Relaxed structures from a DFT study of (bis(trimethylsilyl)amido)diethylindium adsorbed on bare Cu(111)

They can include metastable forms and reference structures, such as a clean host or a free molecule. Learned potentials proposed many of the starting structures, and made any amorphous part.

A slab (C10Cu108H28InNSi2), relaxed in vdW-DF2 with the first 54 atoms held:
150
Lattice="13.7917 0 0 -6.8958 11.9439 0 0 0 31.629" pbc="T T F"
Cu 3.065 0 5.271
Cu 7.662 0 5.271
Cu 12.259 0 5.271
Cu 0.766 1.327 5.271
Cu 5.363 1.327 5.271
Cu 9.961 1.327 5.271
Cu -1.533 2.655 5.271
Cu 3.065 2.655 5.271
Cu 7.662 2.655 5.271
Cu 0.767 3.981 5.271
Cu 5.363 3.981 5.271
Cu 9.961 3.981 5.271
Cu -1.533 5.308 5.271
Cu 3.065 5.308 5.271
Cu 7.662 5.308 5.271
Cu -3.831 6.636 5.271
Cu 0.766 6.636 5.271
Cu 5.363 6.636 5.271
Cu -1.533 7.963 5.271
Cu 3.065 7.963 5.271
Cu 7.662 7.963 5.271
Cu -3.831 9.289 5.271
Cu 0.767 9.289 5.271
Cu 5.363 9.289 5.271
Cu -6.13 10.617 5.271
Cu -1.533 10.617 5.271
Cu 3.065 10.617 5.271
Cu 1.533 0 7.439
Cu 6.13 0 7.439
Cu 10.726 0 7.439
Cu -0.766 1.327 7.439
Cu 3.831 1.327 7.439
Cu 8.428 1.327 7.439
Cu 1.533 2.655 7.439
Cu 6.13 2.655 7.439
Cu 10.726 2.655 7.439
Cu -0.766 3.981 7.439
Cu 3.831 3.981 7.439
Cu 8.428 3.981 7.439
Cu -3.065 5.308 7.439
Cu 1.533 5.308 7.439
Cu 6.13 5.308 7.439
Cu -0.767 6.636 7.439
Cu 3.831 6.636 7.439
Cu 8.428 6.636 7.439
Cu -3.065 7.963 7.439
Cu 1.533 7.963 7.439
Cu 6.13 7.963 7.439
Cu -5.363 9.289 7.439
Cu -0.767 9.289 7.439
Cu 3.831 9.289 7.439
Cu -3.065 10.617 7.439
Cu 1.533 10.617 7.439
Cu 6.13 10.617 7.439
Cu 2.282 1.296 9.585
Cu 6.88 1.303 9.59
Cu 11.476 1.299 9.584
Cu -0.016 2.623 9.587
Cu 4.584 2.631 9.587
Cu 9.174 2.626 9.587
Cu 2.284 3.954 9.585
Cu 6.884 3.966 9.595
Cu 11.473 3.952 9.582
Cu -0.016 5.28 9.584
Cu 4.592 5.287 9.59
Cu 9.169 5.285 9.586
Cu -2.323 6.609 9.582
Cu 2.285 6.607 9.581
Cu 6.903 6.636 9.618
Cu -0.016 7.936 9.581
Cu 4.596 7.93 9.588
Cu 9.156 7.944 9.608
Cu 6.896 9.249 9.606
Cu -2.34 9.263 9.598
Cu 2.282 9.262 9.581
Cu -4.622 10.58 9.582
Cu -0.02 10.589 9.585
Cu 4.586 10.584 9.584
Cu -2.321 11.915 9.588
Cu 2.281 11.916 9.588
Cu 6.888 11.898 9.599
Cu 0.738 1.294 11.735
Cu 5.333 1.285 11.746
Cu 3.043 2.611 11.745
Cu 12.231 2.613 11.748
Cu 5.347 3.94 11.74
Cu 9.931 3.939 11.734
Cu -1.552 5.261 11.719
Cu 3.046 5.268 11.732
Cu 0.743 6.596 11.744
Cu 5.392 6.614 11.731
Cu 9.897 6.611 11.703
Cu -1.558 7.928 11.71
Cu 3.045 7.917 11.72
Cu 0.745 9.246 11.749
Cu 5.373 9.232 11.706
Cu -1.554 10.572 11.73
Cu 3.036 10.576 11.732
Cu -3.872 11.893 11.733
Cu 5.339 11.903 11.723
Cu 9.935 1.286 11.751
Cu 7.636 2.62 11.753
Cu 0.745 3.943 11.75
Cu 7.642 5.304 11.769
Cu -3.916 9.239 11.786
Cu 7.642 10.529 11.789
Cu 0.74 11.905 11.751
Cu 7.714 7.79 12.852
H -3.223 6.253 14.056
H 5.092 9.624 14.072
H 4.891 6.278 14.15
In -5.143 10.238 14.509
H -2.725 7.86 14.602
H -2.312 10.079 14.56
H 4.076 0.639 14.652
H 6.313 11.841 14.767
H 0.89 0.865 14.856
C -3.145 6.909 14.928
N 7.744 7.995 14.97
C 4.944 9.313 15.111
H 8.222 4.73 15.155
C 5.191 6.285 15.203
H 3.906 8.971 15.198
C -6.504 11.917 15.247
C -3.006 10.49 15.294
H 5.781 5.384 15.38
C 4.174 0.036 15.561
H -2.421 6.444 15.608
Si 6.086 7.899 15.659
H 5.051 10.201 15.736
H 4.271 6.21 15.795
Si 8.989 7.031 15.839
H 5.197 0.182 15.93
C 8.465 5.221 16.103
H -2.925 9.898 16.208
H 3.495 0.456 16.308
H 9.307 4.679 16.549
C 0.29 0.016 16.782
H 7.611 5.105 16.773
H -0.275 0.896 17.115
H 6.675 11.081 17.185
H 1.274 0.069 17.256
C -4.412 7.787 17.551
C 6.073 7.975 17.564
H -4.563 8.868 17.584
H -3.364 7.595 17.802
H 5.028 8.076 17.879
H 6.468 7.073 18.035
H 6.621 8.832 17.961
H 8.769 7.347 18.341

The free adsorbate (C10H28InNSi2), relaxed in rev-vdW-DF2:
42
C10H28InNSi2
In -0.285 1.878 0.033
C -1.323 1.367 2.932
C -0.972 2.529 2.004
H -1.612 1.724 3.935
H -2.164 0.774 2.543
H -0.479 0.672 3.057
H -1.829 3.203 1.855
H -0.16 3.146 2.422
C 0.876 1.811 -2.864
C 0.171 2.773 -1.909
H 1.037 2.27 -3.854
H 0.299 0.887 -3.015
H 1.863 1.508 -2.482
H -0.793 3.112 -2.321
H 0.768 3.68 -1.73
C 2.584 0.835 0.907
Si 1.621 -0.728 0.423
C 1.659 -1.902 1.899
C 2.553 -1.558 -0.99
N 0.032 -0.235 -0.006
Si -1.345 -1.157 -0.461
C -2.73 0.07 -0.882
C -1.048 -2.228 -1.984
C -1.978 -2.282 0.914
H 3.623 0.586 1.175
H 2.145 1.34 1.785
H 2.649 1.563 0.079
H 2.694 -2.118 2.207
H 1.128 -1.476 2.764
H 1.179 -2.863 1.657
H 2.578 -0.917 -1.884
H 3.592 -1.783 -0.703
H 2.077 -2.508 -1.279
H -2.468 0.718 -1.736
H -3.652 -0.463 -1.165
H -3 0.713 -0.024
H -0.303 -3.012 -1.782
H -1.976 -2.73 -2.303
H -0.677 -1.63 -2.83
H -2.181 -1.715 1.834
H -2.909 -2.79 0.614
H -1.242 -3.062 1.162

The free adsorbate (C10H28InNSi2), relaxed in vdW-DF2:
42
C10H28InNSi2
In -0.295 1.943 0.035
C -1.377 1.411 2.975
C -0.993 2.591 2.064
H -1.667 1.763 3.971
H -2.219 0.845 2.571
H -0.549 0.709 3.1
H -1.829 3.277 1.915
H -0.17 3.173 2.486
C 0.918 1.871 -2.902
C 0.173 2.839 -1.966
H 1.086 2.325 -3.884
H 0.36 0.944 -3.054
H 1.896 1.593 -2.5
H -0.79 3.14 -2.386
H 0.746 3.752 -1.787
C 2.638 0.8 0.923
Si 1.627 -0.741 0.414
C 1.66 -1.947 1.883
C 2.551 -1.567 -1.028
N 0.029 -0.226 -0.006
Si -1.349 -1.172 -0.453
C -2.774 0.021 -0.901
C -1.036 -2.273 -1.97
C -1.976 -2.293 0.949
H 3.664 0.52 1.18
H 2.219 1.299 1.804
H 2.714 1.537 0.114
H 2.688 -2.178 2.179
H 1.145 -1.529 2.753
H 1.17 -2.894 1.636
H 2.581 -0.915 -1.906
H 3.583 -1.804 -0.75
H 2.069 -2.501 -1.33
H -2.528 0.658 -1.759
H -3.673 -0.539 -1.175
H -3.058 0.668 -0.062
H -0.284 -3.04 -1.762
H -1.952 -2.788 -2.278
H -0.677 -1.686 -2.821
H -2.188 -1.716 1.854
H -2.895 -2.811 0.658
H -1.238 -3.056 1.213
